Relaxed surfaces of Li5Al4 (P-3m1)

Miller indices refer to the conventional cell with roughly a = 4.5 Å, c = 8.4 Å. A slab's termination, or an adsorbate's site, needn't be the most stable one. Unless it was free, the lattice is the bulk crystal's, which may come from another functional.

A (0001) slab (16 Al and 20 Li atoms), relaxed in r2SCAN:
36
Lattice="4.4515 0 0 0 7.7103 0 0 0 30.8595" pbc="T T F"
Li 0 7.63 7.3
Li 2.226 5.974 7.82
Li 0 2.747 7.95
Al 2.226 1.127 8.828
Al 0 5.188 9.042
Al 2.226 3.774 9.681
Al 0 7.707 9.963
Li 2.226 6.332 10.686
Li 0 2.61 10.766
Li 2.226 1.232 11.613
Li 0 5.17 11.759
Al 2.226 3.822 12.595
Al 0 0.019 12.703
Al 2.226 6.4 13.51
Al 0 2.588 13.559
Li 2.226 1.264 14.389
Li 0 5.158 14.46
Li 2.226 3.828 15.394
Li 0 0.027 15.465
Li 2.226 6.408 16.399
Li 0 2.592 16.47
Al 2.226 1.267 17.301
Al 0 5.165 17.35
Al 2.226 3.836 18.156
Al 0 0.034 18.265
Li 2.226 6.395 19.101
Li 0 2.623 19.247
Li 2.226 1.245 20.093
Li 0 5.233 20.173
Al 2.226 3.858 20.896
Al 0 0.081 21.178
Al 2.226 6.377 21.817
Al 0 2.728 22.031
Li 2.226 1.108 22.909
Li 0 5.591 23.039
Li 2.226 3.936 23.559

A (0001) slab (8 Al and 10 Li atoms), relaxed in r2SCAN:
18
Lattice="4.4515 0 0 -2.2258 3.8551 0 0 0 29.9459" pbc="T T F"
Li 2.226 1.285 6.954
Al 0 0 8.158
Al 0 2.57 8.556
Li 2.226 1.285 9.742
Li 0 0 10.908
Li 0 2.57 11.747
Al 2.226 1.285 12.646
Al 0 0 13.594
Li 0 2.57 14.539
Li 2.226 1.285 15.407
Al 0 0 16.352
Al 0 2.57 17.3
Li 2.226 1.285 18.199
Li 0 0 19.038
Li 0 2.57 20.204
Al 2.226 1.285 21.39
Al 0 0 21.788
Li 0 2.57 22.992

A (01-11) slab (24 Al and 30 Li atoms), relaxed in r2SCAN:
54
Lattice="8.9031 0 0 -2.2258 9.2422 0 0 0 24.5712" pbc="T T F"
Li 6.679 9.059 7.236
Li 0.015 5.185 7.334
Li 4.441 5.198 7.361
Li 2.412 1.492 7.588
Li 6.508 1.475 7.632
Al 6.689 6.571 8.339
Al 2.22 6.663 8.334
Al 0.014 2.579 8.532
Al 4.45 2.761 8.782
Al 4.491 7.922 8.877
Al -0.035 7.952 8.896
Al 2.194 4.062 9.132
Al 6.723 4.018 9.17
Li 4.467 0.068 9.537
Li 8.888 0.051 9.826
Li 4.455 5.424 10.107
Li 0.005 5.476 10.108
Li 2.249 1.575 10.382
Li 6.653 1.587 10.477
Li 6.684 6.898 10.992
Li 2.223 6.957 10.998
Li 0.016 3.007 11.271
Li 4.442 3.021 11.45
Al -0.014 8.336 11.709
Al 4.468 8.312 11.702
Al 6.691 4.391 12.035
Al 2.215 4.434 12.075
Al -0.014 0.434 12.536
Al 4.462 0.39 12.496
Al 4.466 5.731 12.862
Al -0.016 5.754 12.869
Li 2.236 1.803 13.121
Li 6.662 1.817 13.301
Li 2.229 7.11 13.573
Li 6.671 7.168 13.579
Li 0.024 3.237 14.094
Li 4.428 3.249 14.189
Li -0.003 8.642 14.464
Li 4.447 8.59 14.463
Li 6.692 4.773 14.745
Li 2.211 4.757 15.035
Al -0.046 0.807 15.401
Al 4.484 0.762 15.439
Al -0.039 6.145 15.694
Al 4.486 6.115 15.675
Al 2.227 2.063 15.789
Al 6.663 2.245 16.04
Al 2.231 7.403 16.237
Al 6.665 7.496 16.232
Li 0.169 3.349 16.939
Li 4.265 3.333 16.984
Li 0.01 8.868 17.21
Li 4.436 8.881 17.237
Li 6.676 5.008 17.335

A (01-13) slab (20 Al and 25 Li atoms), relaxed in r2SCAN:
45
Lattice="4.4515 0 0 -2.2258 14.2939 0 0 0 23.2236" pbc="T T F"
Li 2.226 1.81 6.875
Li 0 6.277 7.018
Li 2.226 8.047 6.959
Al 0 3.256 7.114
Li 0 12.446 7.076
Li 0 0.027 7.156
Al 2.226 4.624 7.227
Al 0 9.576 7.184
Al 2.226 10.957 7.15
Al 2.226 6.355 9.248
Al 2.226 12.615 9.314
Al 0 14.187 9.26
Li 0 1.486 9.378
Li 2.226 3.094 9.423
Li 0 4.773 9.365
Al 0 7.887 9.351
Li 2.226 9.478 9.407
Li 0 11.066 9.46
Al 2.226 1.45 11.569
Al 0 3.043 11.601
Li 0 6.239 11.612
Li 2.226 7.847 11.557
Al 0 9.434 11.622
Li 0 12.63 11.614
Li 2.226 14.141 11.61
Li 2.226 4.63 11.667
Al 2.226 11.027 11.654
Li 0 1.412 13.764
Li 2.226 2.999 13.816
Li 2.226 9.383 13.801
Li 0 10.991 13.846
Al 0 4.59 13.873
Li 0 7.704 13.859
Al 0 14.156 13.909
Al 2.226 6.122 13.975
Al 2.226 12.584 13.964
Al 0 2.901 16.039
Al 2.226 7.853 15.996
Li 0 0.032 16.148
Al 2.226 1.52 16.074
Al 0 9.221 16.11
Li 0 12.45 16.067
Li 0 6.2 16.205
Li 2.226 4.43 16.265
Li 2.226 10.667 16.349

A (01-12) slab (16 Al and 20 Li atoms), relaxed in r2SCAN:
36
Lattice="4.4515 0 0 0 11.4019 0 0 0 25.0913" pbc="T T F"
Li 0 5.072 7.091
Al 2.226 6.757 7.646
Al 0 8.107 7.7
Li 2.226 9.589 7.871
Li 2.226 1.788 8.217
Li 0 11.398 8.402
Al 0 3.017 9.028
Al 2.226 4.513 9.132
Li 0 6.146 9.629
Li 2.226 7.829 10.062
Al 0 9.307 10.157
Al 2.226 10.873 10.378
Li 0 0.958 10.918
Li 2.226 2.581 11.022
Li 0 4.187 11.486
Al 2.226 5.721 11.712
Al 0 7.272 12.141
Li 2.226 8.89 12.401
Li 0 10.333 12.691
Al 2.226 0.549 12.95
Al 0 2.1 13.379
Li 2.226 3.634 13.605
Li 0 5.24 14.069
Li 2.226 6.863 14.173
Al 0 8.35 14.713
Al 2.226 9.916 14.935
Li 0 11.394 15.029
Li 2.226 1.675 15.463
Al 0 3.308 15.959
Al 2.226 4.804 16.063
Li 2.226 7.824 16.689
Li 0 6.033 16.874
Li 0 9.634 17.22
Al 0 1.064 17.445
Al 2.226 11.116 17.392
Li 2.226 2.749 18
